Relaxed surfaces of In2AlN3 (Cmc21)

Miller indices refer to the conventional cell with roughly a = 10.2 Å, b = 5.9 Å, c = 5.5 Å. A slab's termination, or an adsorbate's site, needn't be the most stable one. Unless it was free, the lattice is the bulk crystal's, which may come from another functional.

A (100) slab (6 Al, 12 In and 18 N atoms), relaxed in PBEsol:
36
Lattice="5.445 0 0 0 5.8626 0 0 0 27.8269" pbc="T T F"
N 4.879 1.074 7.227
N 2.157 4.789 7.227
In 2.823 0.896 7.33
In 0.101 4.966 7.33
Al 5.439 1.992 8.766
N 1.898 2.156 8.804
N 4.62 3.706 8.804
Al 2.717 3.871 8.766
N 4.885 1.07 10.359
N 2.162 4.793 10.359
In 2.713 1.019 10.481
In 5.436 4.844 10.481
In 5.436 1.912 12.259
In 2.713 3.951 12.259
N 2.157 1.871 12.371
N 4.879 3.991 12.371
N 4.629 0.779 13.913
Al 2.728 0.932 13.913
Al 0.005 4.931 13.913
N 1.906 5.083 13.913
N 2.157 1.871 15.456
N 4.879 3.991 15.456
In 5.436 1.912 15.568
In 2.713 3.951 15.568
In 2.713 1.019 17.346
In 5.436 4.844 17.346
N 4.885 1.07 17.468
N 2.162 4.793 17.468
N 1.898 2.156 19.023
N 4.62 3.706 19.023
Al 5.439 1.992 19.06
Al 2.717 3.871 19.06
In 2.823 0.896 20.497
In 0.101 4.966 20.497
N 4.879 1.074 20.6
N 2.157 4.789 20.6

A (310) slab (8 Al, 16 In and 24 N atoms), relaxed in PBEsol:
48
Lattice="5.445 0 0 0 10.1624 0 0 0 24.4837" pbc="T T F"
N 2.193 3.408 7.135
In 0.166 3.419 7.47
N 1.869 6.972 7.533
N 2.171 10.03 7.458
In 0.138 10.071 7.592
Al 0.121 6.839 7.748
In 2.687 5.174 8.187
N 4.83 5.231 8.229
In 2.708 1.714 8.288
N 4.592 8.315 8.253
Al 2.684 8.446 8.27
N 4.857 1.704 8.475
N 2.162 8.488 10.139
Al 0.013 1.748 10.322
In 0.004 5.024 10.348
In 0.007 8.476 10.313
N 1.902 1.883 10.368
N 2.158 4.948 10.35
In 2.707 0.084 11.216
N 4.873 0.173 11.177
N 4.619 3.223 11.156
Al 2.715 3.366 11.205
In 2.703 6.784 11.307
N 4.871 6.768 11.454
N 2.148 3.41 13.03
In 5.425 3.394 13.176
Al 5.438 6.813 13.278
N 1.896 6.955 13.328
N 2.15 10.006 13.307
In 5.429 10.094 13.268
In 2.727 5.154 14.135
N 4.881 5.231 14.134
N 4.624 8.295 14.116
In 2.729 1.702 14.171
Al 2.735 8.431 14.162
N 4.885 1.69 14.345
N 2.135 8.474 16.008
Al 5.406 1.733 16.213
N 1.87 1.863 16.231
In 5.431 8.465 16.196
N 2.107 4.947 16.255
In 5.41 5.005 16.296
Al 2.844 3.34 16.736
In 2.86 0.107 16.892
N 4.893 0.148 17.025
N 4.592 3.206 16.95
In 2.889 6.76 17.014
N 4.916 6.77 17.349

A (110) slab (6 Al, 12 In and 18 N atoms), relaxed in PBEsol with the first 12 atoms held:
36
Lattice="5.445 0 0 0 5.8766 0 0 0 28.0424" pbc="T T F"
In 2.726 2.029 12.265
N 4.89 2.143 12.251
Al 0.014 3.949 12.292
N 1.916 4.026 12.426
N 4.638 4.803 13.776
In 0.003 0.923 13.937
Al 2.736 4.88 13.91
N 2.168 0.809 13.951
N 2.168 4.008 15.492
In 0.003 3.939 15.583
In 2.726 1.938 15.7
N 4.89 1.869 15.791
N 4.872 5.029 7.115
In 2.825 5.115 7.322
N 1.87 1.065 7.391
Al 0.106 0.783 7.51
N 4.615 1.859 8.693
Al 2.711 1.95 8.795
In 0.004 3.838 8.781
N 2.159 3.752 8.846
N 2.172 1.089 10.42
In 0.005 0.996 10.534
In 2.725 4.884 10.615
N 4.895 4.794 10.689
In 2.728 4.953 17.339
N 4.896 5.06 17.335
Al 0.019 0.991 17.36
N 1.922 1.077 17.505
N 4.639 1.846 18.865
Al 2.735 1.913 19.032
N 2.165 3.718 19.038
In 0.01 3.829 19.054
In 0.131 0.819 20.513
N 2.179 1.061 20.609
In 2.87 4.971 20.63
N 4.916 4.754 20.921

A (010) slab (8 Al, 16 In and 24 N atoms), relaxed in PBEsol:
48
Lattice="5.445 0 0 0 10.1865 0 0 0 24.5074" pbc="T T F"
N 4.621 0 7.231
N 4.895 3.551 7.458
N 4.895 6.636 7.458
In 2.865 3.431 7.633
In 2.865 6.755 7.633
Al 2.907 0 7.681
In 5.424 1.663 8.199
In 5.424 8.523 8.199
N 2.119 1.553 8.259
Al 5.42 5.093 8.338
N 2.119 8.633 8.259
N 1.887 5.093 8.544
N 4.619 5.093 10.113
Al 2.727 5.093 10.3
N 4.876 1.545 10.37
In 2.723 1.654 10.394
In 2.723 8.533 10.394
N 4.876 8.642 10.37
In 5.419 3.435 11.211
N 2.14 3.548 11.196
N 2.14 6.638 11.196
In 5.419 6.752 11.211
Al 5.43 0 11.293
N 1.89 0 11.481
N 4.613 0 13.026
Al 2.708 0 13.214
In 2.696 3.435 13.297
N 4.862 3.548 13.311
N 4.862 6.638 13.311
In 2.696 6.752 13.297
N 2.154 1.545 14.138
In 0.001 1.654 14.114
In 0.001 8.533 14.114
N 2.154 8.642 14.138
Al 0.005 5.093 14.207
N 1.897 5.093 14.394
N 4.61 5.093 15.964
N 4.841 1.553 16.248
Al 2.698 5.093 16.17
N 4.841 8.633 16.248
In 2.701 1.663 16.309
In 2.701 8.523 16.309
Al 0.184 0 16.826
In 0.143 3.431 16.874
In 0.143 6.755 16.874
N 2.172 3.551 17.05
N 2.172 6.636 17.05
N 1.898 0 17.277
